Relaxed crystal structures

Sr2Fe2OSe2F2 (I4/mmm), relaxed in r2SCAN:
{"group": "I4/mmm", "cell": {"a": 4.069, "c": 18.755}, "sites": [["Sr", "4e", 0, 0, 0.1746], ["Fe", "4c", 0, 0.5, 0], ["O", "2a", 0, 0, 0], ["Se", "4e", 0, 0, 0.4042], ["F", "4d", 0, 0.5, 0.25]]}

Hf6Pt2O (I4/mmm), relaxed in r2SCAN:
{"group": "I4/mmm", "cell": {"a": 4.504, "c": 15.987}, "sites": [["Hf", "4e", 0, 0, 0.1361], ["Hf", "4c", 0, 0.5, 0], ["O", "2a", 0, 0, 0], ["Hf", "4e", 0, 0, 0.3594], ["Pt", "4d", 0, 0.5, 0.25]]}

Hf6Al2O (I4/mmm), relaxed in r2SCAN:
{"group": "I4/mmm", "cell": {"a": 4.308, "c": 17.963}, "sites": [["Hf", "4e", 0, 0, 0.1274], ["Hf", "4c", 0, 0.5, 0], ["O", "2a", 0, 0, 0], ["Al", "4e", 0, 0, 0.3738], ["Hf", "4d", 0, 0.5, 0.25]]}

Th2Ti2Sb2O3 (I4/mmm), relaxed in r2SCAN:
{"group": "I4/mmm", "cell": {"a": 4.059, "c": 19.99}, "sites": [["Th", "4e", 0, 0, 0.184], ["Ti", "4c", 0, 0.5, 0], ["O", "2a", 0, 0, 0], ["Sb", "4e", 0, 0, 0.3974], ["O", "4d", 0, 0.5, 0.25]]}

Th2Ti2Sn2O3 (I4/mmm), relaxed in r2SCAN:
{"group": "I4/mmm", "cell": {"a": 4.042, "c": 20.356}, "sites": [["Th", "4e", 0, 0, 0.1861], ["Ti", "4c", 0, 0.5, 0], ["O", "2a", 0, 0, 0], ["Sn", "4e", 0, 0, 0.3986], ["O", "4d", 0, 0.5, 0.25]]}

Sc2Th2Sn2O3 (I4/mmm), relaxed in r2SCAN:
{"group": "I4/mmm", "cell": {"a": 4.208, "c": 19.911}, "sites": [["Th", "4e", 0, 0, 0.1889], ["Sc", "4c", 0, 0.5, 0], ["O", "2a", 0, 0, 0], ["Sn", "4e", 0, 0, 0.3925], ["O", "4d", 0, 0.5, 0.25]]}

La2Ti2Sb2O3 (I4/mmm), relaxed in r2SCAN:
{"group": "I4/mmm", "cell": {"a": 4.102, "c": 20.952}, "sites": [["La", "4e", 0, 0, 0.1921], ["Ti", "4c", 0, 0.5, 0], ["O", "2a", 0, 0, 0], ["Sb", "4e", 0, 0, 0.4039], ["O", "4d", 0, 0.5, 0.25]]}

La2Zr2As2O3 (I4/mmm), relaxed in r2SCAN:
{"group": "I4/mmm", "cell": {"a": 4.255, "c": 19.353}, "sites": [["La", "4e", 0, 0, 0.1916], ["Zr", "4c", 0, 0.5, 0], ["O", "2a", 0, 0, 0], ["As", "4e", 0, 0, 0.4021], ["O", "4d", 0, 0.5, 0.25]]}

Ac2Ti2As2O3 (I4/mmm), relaxed in r2SCAN:
{"group": "I4/mmm", "cell": {"a": 4.11, "c": 20.014}, "sites": [["Ac", "4e", 0, 0, 0.1836], ["Ti", "4c", 0, 0.5, 0], ["O", "2a", 0, 0, 0], ["As", "4e", 0, 0, 0.4119], ["O", "4d", 0, 0.5, 0.25]]}

La2Nb2As2O3 (I4/mmm), relaxed in r2SCAN:
{"group": "I4/mmm", "cell": {"a": 4.137, "c": 19.206}, "sites": [["La", "4e", 0, 0, 0.1878], ["Nb", "4c", 0, 0.5, 0], ["O", "2a", 0, 0, 0], ["As", "4e", 0, 0, 0.4051], ["O", "4d", 0, 0.5, 0.25]]}
